Relaxed structures from a DFT study of perovskite SrTiO3 with 1 Ba for Sr in 4 formula units; (001) film at +3% biaxial strain

They can include metastable forms, forms that only their symmetry keeps from distorting, and reference structures, such as a clean host or a free molecule. Many lattices were held, and may come from another functional. Learned potentials proposed many of the starting structures, and made any amorphous part.

A crystal, started in the perovskite structure (BaSr3Ti4O12), loosely relaxed in PBEsol while clamped as a (001) film:
{"group": "Pmm2", "cell": {"a": 5.707, "b": 7.668, "c": 5.707}, "sites": [["Ba", "1d", 0.5, 0.5, 0.9913], ["O", "1a", 0, 0, 0.0211], ["O", "1b", 0, 0.5, 0.0234], ["O", "1c", 0.5, 0, 0.5257], ["O", "1d", 0.5, 0.5, 0.5125], ["O", "4i", 0.243, 0.2468, 0.7609], ["O", "4i", 0.2537, 0.2452, 0.265], ["Sr", "1a", 0, 0, 0.479], ["Sr", "1b", 0, 0.5, 0.478], ["Sr", "1c", 0.5, 0, 0.9797], ["Ti", "2g", 0, 0.2479, 0.9754], ["Ti", "2h", 0.5, 0.2477, 0.4777]]}

A crystal, started in the perovskite structure (BaSr3Ti4O12), relaxed in PBEsol while clamped as a (001) film:
{"group": "Pm", "cell": {"a": 5.707, "b": 7.662, "c": 5.707, "beta": 90.0}, "sites": [["Ba", "1a", 0.0099, 0, 0.993], ["O", "1a", 0.0288, 0, 0.514], ["O", "1a", 0.4968, 0, 0.025], ["O", "1b", 0.5303, 0.5, 0.0225], ["O", "1b", 0.9905, 0.5, 0.5274], ["O", "2c", 0.2542, 0.2636, 0.2653], ["O", "2c", 0.2653, 0.2617, 0.7635], ["O", "2c", 0.7508, 0.2446, 0.7612], ["O", "2c", 0.7621, 0.2462, 0.2678], ["Sr", "1a", 0.5071, 0, 0.48], ["Sr", "1b", 0.006, 0.5, 0.9816], ["Sr", "1b", 0.5137, 0.5, 0.4807], ["Ti", "2c", 0.0094, 0.2524, 0.4791], ["Ti", "2c", 0.5092, 0.2522, 0.9768]]}

A crystal, started in the perovskite structure (BaSr3Ti4O12), relaxed in r2SCAN+rVV10 while clamped as a (001) film:
{"group": "Pmm2", "cell": {"a": 5.716, "b": 7.686, "c": 5.716}, "sites": [["Ba", "1b", 0, 0.5, 0.006], ["O", "1a", 0, 0, 0.474], ["O", "1b", 0, 0.5, 0.4876], ["O", "1c", 0.5, 0, 0.9796], ["O", "1d", 0.5, 0.5, 0.9767], ["O", "4i", 0.2459, 0.2446, 0.7337], ["O", "4i", 0.2578, 0.2467, 0.2382], ["Sr", "1a", 0, 0, 0.0159], ["Sr", "1c", 0.5, 0, 0.5167], ["Sr", "1d", 0.5, 0.5, 0.5178], ["Ti", "2g", 0, 0.2474, 0.5205], ["Ti", "2h", 0.5, 0.2477, 0.0228]]}

A crystal, started in the perovskite structure (BaSr3Ti4O12), relaxed in LDA while clamped as a (001) film:
{"group": "Pm", "cell": {"a": 5.651, "b": 7.594, "c": 5.651, "beta": 90.0}, "sites": [["Ba", "1a", 0.0099, 0, 0.9941], ["O", "1a", 0.0323, 0, 0.5125], ["O", "1a", 0.4948, 0, 0.0256], ["O", "1b", 0.5344, 0.5, 0.0209], ["O", "1b", 0.987, 0.5, 0.5279], ["O", "2c", 0.2547, 0.2658, 0.2631], ["O", "2c", 0.2643, 0.2628, 0.7619], ["O", "2c", 0.7512, 0.2426, 0.7591], ["O", "2c", 0.7607, 0.2454, 0.2665], ["Sr", "1a", 0.5073, 0, 0.4822], ["Sr", "1b", 0.006, 0.5, 0.9835], ["Sr", "1b", 0.5141, 0.5, 0.4826], ["Ti", "2c", 0.0094, 0.2525, 0.4813], ["Ti", "2c", 0.5092, 0.2521, 0.9793]]}
